Relaxed point defects in Ru8Te13S3 (R3)

Each is one defect in a periodic cell, named by the atoms that it adds and removes. Nearby atoms may have rearranged, and its site needn't be the most stable one. Unless it was free, the lattice is the bulk crystal's, which may come from another functional.

S in place of one Te atom (Ru32S13Te51, charge +2), loosely relaxed in r2SCAN+rVV10:
96
Lattice="-8.9234 -5.152 7.2181 0 10.3039 7.2181 -8.9234 5.152 -7.2181" pbc="T T T"
Ru -8.91 5.136 -7.168
Ru -6.742 6.482 -3.621
Te -8.925 5.139 -3.162
Te -11.157 2.63 -2.319
Te -5.612 4.489 -2.3
Te -9.998 8.335 -2.324
Te -7.776 1.908 -1.361
Te -12.291 5.777 -1.336
Te -6.708 7.747 -1.311
Te -8.935 5.124 -0.357
Ru -8.904 -0.006 0.019
Ru -13.393 7.729 0.042
Ru -11.193 11.568 0.05
Ru -13.337 -0.034 0.084
Ru -15.647 3.841 0.091
Ru -6.73 3.836 0.063
Ru -11.154 3.893 0.09
Ru -2.215 3.919 0.1
Ru -8.904 7.674 0.074
Ru -4.532 7.831 0.181
Ru -6.641 11.537 0.151
Te -4.455 2.566 0.433
Te -8.925 10.274 0.432
Te -13.382 2.564 0.458
Te -15.587 -0.094 1.409
Te -6.663 -0.089 1.388
Te -9.963 1.979 1.407
Te -1.036 1.986 1.402
Te -14.582 5.826 1.41
Te -5.706 5.803 1.404
Te -11.154 7.628 1.393
S -5.609 9.725 1.374
Te -10.123 13.536 1.399
S -3.319 -0.657 2.203
S -12.222 -0.636 2.226
S -16.729 3.188 2.226
S -7.825 3.18 2.228
S -11.165 5.164 2.238
S -2.234 5.178 2.231
S -7.808 7.071 2.189
S -12.284 10.923 2.21
S -6.671 12.881 2.244
Te -8.923 10.305 3.141
Te -13.386 2.577 3.186
Te -4.458 2.568 3.159
Ru -6.652 8.975 3.417
Ru -8.947 5.153 3.47
Ru -8.85 -2.537 3.592
Ru -11.165 1.247 3.609
Ru -2.24 1.218 3.57
Ru -6.737 1.324 3.573
Ru -13.341 5.173 3.6
Ru -4.399 5.173 3.55
Ru -15.617 8.954 3.598
Ru -11.201 9.057 3.568
Ru -8.868 12.888 3.573
Te -4.45 7.737 3.997
Te -8.92 0.014 4.078
Te -13.379 7.727 4.078
Te -11.134 -2.503 4.9
Te -5.62 -0.68 4.901
Te -10.004 3.209 4.932
Te -15.616 5.2 4.919
Te -6.695 5.208 4.893
Te -10.077 7.066 4.903
Te -1.157 7.074 4.901
Te -14.438 10.924 4.911
Te -5.507 10.917 4.852
Te -7.79 8.377 5.819
Te -7.776 -3.232 5.889
Te -12.303 0.671 5.936
Te -6.689 2.591 5.869
Te -12.276 4.528 5.926
Te -3.339 4.486 5.866
Te -16.717 8.323 5.914
Te -11.141 10.321 5.881
Te -2.201 10.33 5.882
Te -4.452 7.727 6.82
Te -8.908 0.007 6.881
Te -13.382 7.715 6.899
Ru -8.877 2.562 7.307
Ru -6.667 6.487 7.266
Ru -4.41 10.266 7.259
Ru -11.206 6.419 7.359
Te -8.902 5.17 7.67
Te -11.113 2.51 8.601
Te -5.512 4.572 8.624
Te -10.096 8.42 8.628
S -12.267 5.793 9.448
S -6.678 7.758 9.431
S -7.767 1.931 9.458
Te -8.9 5.172 10.395
Ru -8.929 0.006 10.688
Ru -11.23 3.981 10.746
Ru -13.354 7.715 10.668
Ru -4.457 7.728 10.669

S in place of one Te atom (Ru32S13Te51, charge +1, atomic moments summing to 0.9 μB), loosely relaxed in r2SCAN+rVV10:
96
Lattice="-8.9234 -5.152 7.2181 0 10.3039 7.2181 -8.9234 5.152 -7.2181" pbc="T T T"
Ru -8.912 5.138 -7.17
Ru -6.732 6.473 -3.627
Te -8.922 5.144 -3.166
Te -11.155 2.629 -2.317
Te -5.61 4.482 -2.307
Te -9.995 8.335 -2.321
Te -7.775 1.911 -1.354
Te -12.29 5.782 -1.338
Te -6.707 7.747 -1.321
Te -8.931 5.134 -0.36
Ru -8.908 -0.005 0.025
Ru -4.412 -0.032 0.049
Ru -13.393 7.728 0.043
Ru -13.342 -0.034 0.083
Ru -15.65 3.847 0.084
Ru -6.729 3.845 0.064
Ru -11.151 3.897 0.081
Ru -2.224 3.928 0.092
Ru -8.902 7.681 0.074
Ru -6.645 11.542 0.144
Ru -11.192 11.577 0.051
Ru -4.533 7.825 0.152
Te -4.458 2.572 0.435
Te -8.925 10.279 0.435
Te -13.383 2.568 0.452
Te -15.589 -0.1 1.407
Te -6.662 -0.089 1.389
Te -9.967 1.982 1.407
Te -1.041 1.992 1.397
Te -14.579 5.823 1.413
Te -5.694 5.818 1.409
Te -11.15 7.632 1.396
S -5.596 9.712 1.378
Te -10.118 13.54 1.402
S -3.318 -0.656 2.207
S -12.228 -0.643 2.224
S -16.734 3.187 2.224
S -7.824 3.183 2.224
S -11.162 5.165 2.233
S -2.238 5.179 2.233
S -7.798 7.08 2.195
S -12.283 10.923 2.211
S -6.677 12.87 2.242
Te -8.925 10.306 3.142
Te -13.383 2.579 3.179
Te -4.461 2.572 3.161
Ru -6.656 8.982 3.435
Ru -8.94 5.152 3.472
Ru -8.851 -2.544 3.592
Ru -11.165 1.238 3.604
Ru -2.24 1.222 3.569
Ru -6.737 1.323 3.575
Ru -13.33 5.172 3.598
Ru -4.4 5.174 3.563
Ru -15.615 8.946 3.598
Ru -11.197 9.049 3.576
Ru -8.863 12.89 3.578
Te -4.451 7.741 4.001
Te -8.92 0.01 4.075
Te -13.376 7.723 4.081
Te -11.138 -2.503 4.908
Te -5.62 -0.68 4.9
Te -10.006 3.206 4.924
Te -15.611 5.196 4.916
Te -6.693 5.211 4.897
Te -10.076 7.06 4.905
Te -1.155 7.068 4.899
Te -14.44 10.919 4.909
Te -5.506 10.917 4.858
Te -7.793 8.381 5.819
Te -7.777 -3.235 5.889
Te -12.31 0.681 5.93
Te -6.692 2.594 5.874
Te -12.274 4.525 5.924
Te -3.333 4.49 5.871
Te -16.717 8.323 5.915
Te -11.144 10.318 5.88
Te -2.206 10.329 5.876
Te -4.457 7.73 6.825
Te -8.915 0.007 6.879
Te -13.382 7.713 6.901
Ru -8.885 2.561 7.3
Ru -6.676 6.492 7.271
Ru -11.202 6.424 7.351
Te -8.907 5.164 7.669
Te -11.126 2.511 8.607
Te -5.512 4.573 8.623
Te -10.099 8.414 8.63
S -12.27 5.787 9.447
S -6.682 7.757 9.436
S -7.772 1.927 9.451
Te -8.897 5.165 10.393
Ru -8.924 0.002 10.69
Ru -13.353 7.707 10.671
Ru -4.456 7.725 10.673
Ru -11.215 3.963 10.754
